Relaxed crystal structures

Ni4P (P-421c), relaxed in r2SCAN:
{"group": "P-42_1c", "cell": {"a": 4.61, "c": 5.094}, "sites": [["Ni", "8e", 0.3754, 0.2374, 0.1571], ["P", "2a", 0, 0, 0]]}

Ni3P (Pnma), relaxed in PBEsol:
{"group": "Pnma", "cell": {"a": 6.126, "b": 6.595, "c": 4.258}, "sites": [["Ni", "8d", 0.1746, 0.0602, 0.3871], ["Ni", "4c", 0.028, 0.25, 0.9057], ["P", "4c", 0.8785, 0.25, 0.4271]]}

Ni11P5 (P1), relaxed in r2SCAN:
{"group": "P1", "cell": {"a": 6.45, "b": 6.489, "c": 5.039, "alpha": 66.57, "beta": 67.92, "gamma": 82.63}, "sites": [["Ni", "1a", 0.298, 0.064, 0.571], ["Ni", "1a", 0.8999, 0.3061, 0.1472], ["Ni", "1a", 0.9389, 0.2858, 0.6432], ["Ni", "1a", 0.7055, 0.9383, 0.4254], ["Ni", "1a", 0.6931, 0.91, 0.9515], ["Ni", "1a", 0.0842, 0.6908, 0.3611], ["Ni", "1a", 0.0533, 0.703, 0.8722], ["Ni", "1a", 0.4245, 0.6879, 0.9064], ["Ni", "1a", 0.2882, 0.397, 0.7157], ["Ni", "1a", 0.5539, 0.281, 0.0248], ["Ni", "1a", 0.6832, 0.5647, 0.4255], ["P", "1a", 0.5963, 0.2036, 0.6015], ["P", "1a", 0.7774, 0.5994, 0.8032], ["P", "1a", 0.3886, 0.7831, 0.4039], ["P", "1a", 0.2077, 0.3846, 0.202], ["P", "1a", 0.0085, -0.0011, 0.0091]]}

Ni11P4 (P1), relaxed in r2SCAN:
{"group": "P1", "cell": {"a": 6.574, "b": 6.566, "c": 4.306, "alpha": 71.33, "beta": 70.96, "gamma": 83.92}, "sites": [["Ni", "1a", 0.833, 0.898, 0.361], ["Ni", "1a", 0.089, 0.8225, 0.8137], ["Ni", "1a", 0.8828, 0.1589, 0.7467], ["Ni", "1a", 0.6681, 0.5289, 0.4005], ["Ni", "1a", 0.292, 0.4497, 0.6294], ["Ni", "1a", 0.5158, 0.304, 0.0758], ["Ni", "1a", 0.4493, 0.6832, 0.9165], ["Ni", "1a", 0.8721, 0.5436, 0.777], ["Ni", "1a", 0.0993, 0.4292, 0.2158], ["Ni", "1a", 0.5323, 0.1033, 0.6794], ["Ni", "1a", 0.429, 0.8867, 0.3365], ["P", "1a", 0.2431, 0.1527, 0.5242], ["P", "1a", 0.7242, 0.8295, 0.9512], ["P", "1a", 0.1541, 0.7288, 0.3207], ["P", "1a", 0.8194, 0.2565, 0.2255]]}

Ni7P4 (P-43m), relaxed in PBEsol:
{"group": "P-43m", "cell": {"a": 5.145}, "sites": [["Ni", "1b", 0.5, 0.5, 0.5], ["Ni", "3c", 0, 0.5, 0.5], ["Ni", "3d", 0.5, 0, 0], ["P", "4e", 0.2461, 0.2461, 0.2461]]}

Ni3P (R3), relaxed in r2SCAN:
{"group": "R3", "cell": {"a": 6.568, "c": 13.862}, "sites": [["Ni", "9b", 0.4041, 0.0093, 0.167], ["Ni", "9b", 0.7539, -0.0126, 0.0954], ["Ni", "9b", 0.6585, 0.9373, 0.2684], ["Ni", "3a", 0, 0, 0.9444], ["Ni", "3a", 0, 0, 0.3752], ["Ni", "3a", 0, 0, 0.7233], ["P", "9b", 0.3269, 0.0218, 0.0062], ["P", "3a", 0, 0, 0.2064]]}

Ni11P4 (P1), relaxed in r2SCAN:
{"group": "P1", "cell": {"a": 5.883, "b": 6.029, "c": 5.966, "alpha": 66.39, "beta": 65.89, "gamma": 66.05}, "sites": [["Ni", "1a", 0.158, 0.571, 0.772], ["Ni", "1a", 0.7941, 0.1492, 0.5674], ["Ni", "1a", 0.8479, 0.3278, 0.1088], ["Ni", "1a", 0.126, 0.8378, 0.3231], ["Ni", "1a", 0.3342, 0.1037, 0.8574], ["Ni", "1a", 0.8926, 0.5623, 0.3407], ["Ni", "1a", 0.3265, 0.9261, 0.5536], ["Ni", "1a", 0.5486, 0.3426, 0.9154], ["Ni", "1a", 0.928, 0.9423, 0.955], ["Ni", "1a", 0.3687, 0.3679, 0.3774], ["Ni", "1a", 0.7183, 0.7325, 0.7392], ["P", "1a", 0.3254, 0.7025, 0.9852], ["P", "1a", 0.981, 0.3385, 0.7026], ["P", "1a", 0.7008, 0.9883, 0.3448], ["P", "1a", 0.1998, 0.2105, 0.2131]]}

Ni4P11 (Cm), relaxed in r2SCAN:
{"group": "Cm", "cell": {"a": 10.796, "b": 7.841, "c": 7.543, "beta": 133.92}, "sites": [["Ni", "4b", 0, 0.2352, 0], ["Ni", "4b", 0.0089, 0.2527, 0.5025], ["P", "2a", 0.5936, 0, 0.7333], ["P", "2a", 0.88, 0, 0.9978], ["P", "2a", 0.8971, 0, 0.2986], ["P", "4b", 0.1113, 0.3557, 0.3491], ["P", "4b", 0.2526, 0.1445, 0.146], ["P", "4b", 0.2576, 0.1445, 0.8472], ["P", "4b", 0.3983, 0.3542, 0.6438]]}

Ni3P (R3), relaxed in PBEsol:
{"group": "R3", "cell": {"a": 6.545, "c": 13.817}, "sites": [["Ni", "9b", 0.4024, 0.0063, 0.167], ["Ni", "9b", 0.7548, -0.0104, 0.0959], ["Ni", "9b", 0.6576, 0.9389, 0.2688], ["Ni", "3a", 0, 0, 0.9435], ["Ni", "3a", 0, 0, 0.3763], ["Ni", "3a", 0, 0, 0.7236], ["P", "9b", 0.3254, 0.0186, 0.0059], ["P", "3a", 0, 0, 0.2075]]}

Ni11P5 (R3), relaxed in r2SCAN:
{"group": "R3", "cell": {"a": 6.285, "c": 15.382}, "sites": [["Ni", "9b", 0.4175, 0.1007, 0.165], ["Ni", "9b", 0.7314, 0.9569, 0.0653], ["Ni", "9b", 0.6151, 0.8986, 0.2343], ["Ni", "3a", 0, 0, 0.3193], ["Ni", "3a", 0, 0, 0.698], ["P", "9b", 0.3136, 0.0339, -0.0243], ["P", "3a", 0, 0, 0.1708], ["P", "3a", 0, 0, 0.4637]]}

Ni3P (R3), relaxed in r2SCAN:
{"group": "R3", "cell": {"a": 6.375, "c": 14.668}, "sites": [["Ni", "9b", 0.4333, 0.0335, 0.165], ["Ni", "9b", 0.7668, 1.0054, 0.0901], ["Ni", "9b", 0.7281, 0.9592, 0.2578], ["Ni", "3a", 0, 0, 0.9495], ["Ni", "3a", 0, 0, 0.3923], ["Ni", "3a", 0, 0, 0.6961], ["P", "9b", 0.3114, -0.0137, 0.0085], ["P", "3a", 0, 0, 0.5407]]}

Ni3P (R3), relaxed in PBEsol:
{"group": "R3", "cell": {"a": 6.371, "c": 14.526}, "sites": [["Ni", "9b", 0.4303, 0.0316, 0.165], ["Ni", "9b", 0.7651, 0.0044, 0.0895], ["Ni", "9b", 0.7284, 0.9624, 0.2575], ["Ni", "3a", 0, 0, 0.9486], ["Ni", "3a", 0, 0, 0.392], ["Ni", "3a", 0, 0, 0.6983], ["P", "9b", 0.3127, -0.0119, 0.0072], ["P", "3a", 0, 0, 0.5419]]}
